Relaxed structures from a DFT study of these cases:
- the reaction O-H* + MoO2Cl2 → O-MoO2Cl* + HCl at a full inhibitor layer of aniline (bound by aniline + OH* → C6H6N* + H2O; 3.4 per nm²), less one molecule per cell, on amorphous SiO2 with 4.1 OH per nm²
- MoO2Cl2 adsorbed on a full inhibitor layer of aniline (bound by aniline + OH* → C6H6N* + H2O; 3.4 per nm²), less one molecule per cell, on amorphous SiO2 with 4.1 OH per nm²
- the reaction [C6H5N]H* + MoO2Cl2 → [C6H5N]MoO2Cl* + HCl at a full inhibitor layer of aniline (bound by aniline + OH* → C6H6N* + H2O; 3.4 per nm²) on amorphous SiO2 with 4.1 OH per nm²
- the reaction [C6H6N]* + MoO2Cl2 → Cl* + [C6H6N]MoO2Cl at a full inhibitor layer of aniline (bound by aniline + OH* → C6H6N* + H2O; 3.4 per nm²), less one molecule per cell, on amorphous SiO2 with 4.1 OH per nm²
- the reaction O-H* + MoO2Cl2 → O-MoO2Cl* + HCl at a full inhibitor layer of aniline (bound by aniline + OH* → C6H6N* + H2O; 3.4 per nm²) on amorphous SiO2 with 4.1 OH per nm²
- MoO2Cl2 adsorbed on a full inhibitor layer of aniline (bound by aniline + OH* → C6H6N* + H2O; 3.4 per nm²) on amorphous SiO2 with 4.1 OH per nm²

They can include metastable forms and reference structures, such as a clean host or a free molecule. Learned potentials proposed many of the starting structures, and made any amorphous part.

A slab (C18ClH26N3O56Si29), relaxed in r2SCAN+rVV10 with the first 34 atoms held:
133
Lattice="12.0481 0 0 -0.1842 12.0409 0 0 0 30" pbc="T T F"
H 6.495 8.504 6
H 1.397 2.37 6.221
H 5.891 4.253 6.189
H 11.44 11.547 6.235
O 0.269 11.591 6.618
O 0.771 2.226 6.933
O 8.161 3.645 7.092
H 10.633 4.226 7.212
Si 6.606 3.958 7.436
Si 6.571 8.685 7.449
Si 0.771 0.764 7.654
O 7.192 10.182 7.744
H 2.94 4.14 7.884
Si 9.444 3.98 8.027
O 5.941 2.668 8.148
O 7.549 7.546 8.092
O 5.076 8.57 8.086
O 2.237 0.405 8.21
O 6.488 5.182 8.481
O 9.145 0.083 8.704
O 11.695 0.874 8.784
O 9.067 5.368 8.81
O 3.884 10.753 8.875
O 9.703 2.679 8.951
Si 7.654 6.183 8.968
Si 7.948 10.878 9.001
Si 3.326 0.06 9.346
Si 10.2 1.178 9.301
Si 4.285 9.267 9.312
O 8.806 9.659 9.647
O 2.968 8.441 9.835
O 6.863 11.426 10.101
O 5.329 9.28 10.562
O 2.308 11.819 10.685
Si 3.028 4.299 9.325
O 3.07 5.896 9.434
O 4.473 1.158 9.658
Si 5.365 2.508 9.664
O 4.383 3.734 9.996
O 1.805 3.622 10.149
O 7.305 6.454 10.518
Si 2.872 7.013 10.552
O 6.536 2.606 10.789
O 10.339 1.109 10.907
O 1.411 6.745 11.212
Si 9.195 9.469 11.215
O 11.727 3.294 11.541
O 10.667 10.021 11.52
O 4.133 7.034 11.582
Si 1.298 3.324 11.66
O 9.004 7.96 11.738
Si 7.101 11.488 11.708
O 9.02 3.184 11.773
Si 10.441 2.39 11.908
Si 4.969 8.402 11.925
Si 7.587 2.443 12.014
Si 7.658 7.072 11.96
Si 1.997 0.289 12.135
O 7.932 0.863 12.088
O 8.169 10.351 12.093
O 1.945 1.926 12.205
O 0.314 11.813 12.377
O 6.41 7.967 12.516
O 1.711 4.579 12.643
Si 1.191 6.133 12.698
O 5.86 11.256 12.717
Si 11.37 10.642 12.838
O 3.983 9.258 12.872
O 7.973 5.926 13.043
O 11.734 6.111 13.314
O 2.746 11.621 13.255
O 10.714 1.885 13.411
O 7.04 2.823 13.487
O 0.123 9.386 13.466
O 1.923 7.257 13.623
O 10.283 11.331 13.856
Si 3.359 10.285 13.961
H 7.869 9.986 14.19
H 5.798 4.828 14.334
Si 1.134 8.485 14.364
Si 5.935 11.301 14.365
Si 10.213 0.787 14.478
Si 8.432 5.951 14.602
O 6.162 0.788 14.848
H 3.455 4.306 14.81
O 9.746 6.894 14.833
O 8.714 1.194 14.885
Si 7.264 1.964 14.881
Si 11.297 6.485 14.85
O 2.258 9.515 14.878
N 7.254 10.372 14.893
O 4.535 10.745 14.947
O 8.875 4.421 14.968
C 5.253 5.429 15.055
C 3.925 5.133 15.329
H 9.735 4.361 15.415
O 0.159 7.714 15.421
N 7.266 6.69 15.591
H 9.539 9.27 15.612
C 5.899 6.455 15.75
O 11.401 5.173 15.818
H 0.17 4.672 15.883
Cl 11.391 0.949 16.129
H 7.617 7.454 16.159
C 7.719 10.248 16.202
N 6.975 2.867 16.284
C 3.214 5.875 16.264
H 4.709 1.326 16.421
H 7.63 3.624 16.417
C 8.95 9.63 16.448
H 2.186 5.631 16.507
C 5.166 7.234 16.651
C 3.834 6.943 16.903
H 6.015 11.204 17.133
C 4.803 2.085 17.182
C 5.919 2.929 17.206
H 5.657 8.052 17.17
C 6.975 10.724 17.29
H 3.285 7.544 17.618
C 9.419 9.48 17.746
H 10.376 8.997 17.907
H 2.942 1.567 18.087
C 3.796 2.234 18.128
C 5.983 3.916 18.198
H 6.836 4.588 18.22
C 7.46 10.577 18.582
C 8.678 9.952 18.823
C 3.865 3.215 19.108
C 4.971 4.059 19.131
H 6.872 10.958 19.408
H 3.075 3.322 19.84
H 9.047 9.84 19.835
H 5.045 4.84 19.878
